Relaxed structures: Fm-3m Ag(100) on R-3m NaInSe2(10-14)

4 cells of Ag(100) on 1 of NaInSe2(10-14), with [001] along [1-210]; the film is strained by +1.5% and −2.5% in the plane and +0.9% along its normal. The learned potential PET-MAD placed the film on the substrate, for up to three pairs of terminations. DFT then relaxed up to 6 Å on each side of the interface, with the rest of the substrate held and the rest of the film rigid, and the same atoms of each slab alone.

The interface (Ag24In8Na8Se16), relaxed in r2SCAN+rVV10:
56
Lattice="3.9795 0 0 0 8.2879 0 0 0 46.08" pbc="T T F"
Se 0.006 5.413 6.501
Na 1.995 3.137 6.714
Se 3.978 0.827 6.829
In 1.994 7.156 6.998
Na 0 5.081 9.533
In 0.001 0.967 9.592
Se 1.989 7.309 9.648
Se 1.99 2.865 9.698
Se 0 0.954 12.38
In 1.99 2.878 12.479
Na 1.99 7.022 12.479
Se 0 4.801 12.577
Se 1.99 2.865 15.248
Na 0 0.645 15.347
In 0 4.789 15.347
Se 1.99 6.712 15.445
Se 0 4.776 18.116
Na 1.99 2.556 18.215
In 1.99 6.699 18.215
Se 0 0.335 18.314
Se 1.99 6.687 20.984
In 0 0.322 21.083
Na 0 4.466 21.083
Se 1.99 2.246 21.182
Se 0.003 0.296 23.817
In 1.989 2.219 23.949
Na 1.994 6.357 23.962
Se 3.979 4.141 24.113
Na 0.01 0.01 26.634
Se 2.053 2.152 26.768
In 0.016 4.184 26.854
Se 1.935 6.181 26.949
Ag 2.898 0.982 29.384
Ag 0.89 3.041 29.37
Ag 2.946 5.111 29.377
Ag 0.942 7.217 29.377
Ag 0.915 0.976 31.415
Ag 2.909 3.057 31.423
Ag 0.924 5.125 31.428
Ag 2.93 7.197 31.42
Ag 2.913 0.985 33.473
Ag 0.923 3.047 33.474
Ag 2.914 5.13 33.48
Ag 0.93 7.197 33.477
Ag 0.925 0.982 35.531
Ag 2.915 3.054 35.531
Ag 0.925 5.126 35.531
Ag 2.915 7.198 35.531
Ag 2.911 0.978 37.598
Ag 0.921 3.05 37.598
Ag 2.911 5.122 37.598
Ag 0.921 7.194 37.598
Ag 0.92 0.98 39.624
Ag 2.91 3.052 39.624
Ag 0.92 5.124 39.624
Ag 2.91 7.196 39.624

The strained slab of Fm-3m Ag(100) alone (Ag24), relaxed in r2SCAN+rVV10:
24
Lattice="3.9795 0 0 0 8.2879 0 0 0 24" pbc="T T F"
Ag 2.917 0.987 6.908
Ag 0.927 3.059 6.908
Ag 2.917 5.131 6.908
Ag 0.927 7.202 6.908
Ag 0.927 0.986 8.935
Ag 2.917 3.058 8.935
Ag 0.927 5.13 8.935
Ag 2.917 7.202 8.935
Ag 2.918 0.986 10.979
Ag 0.928 3.058 10.979
Ag 2.918 5.13 10.979
Ag 0.928 7.202 10.979
Ag 0.929 0.986 13.03
Ag 2.919 3.058 13.03
Ag 0.929 5.13 13.03
Ag 2.919 7.202 13.03
Ag 2.915 0.983 15.097
Ag 0.925 3.055 15.097
Ag 2.915 5.127 15.097
Ag 0.925 7.199 15.097
Ag 0.924 0.984 17.123
Ag 2.914 3.056 17.123
Ag 0.924 5.128 17.123
Ag 2.914 7.2 17.123
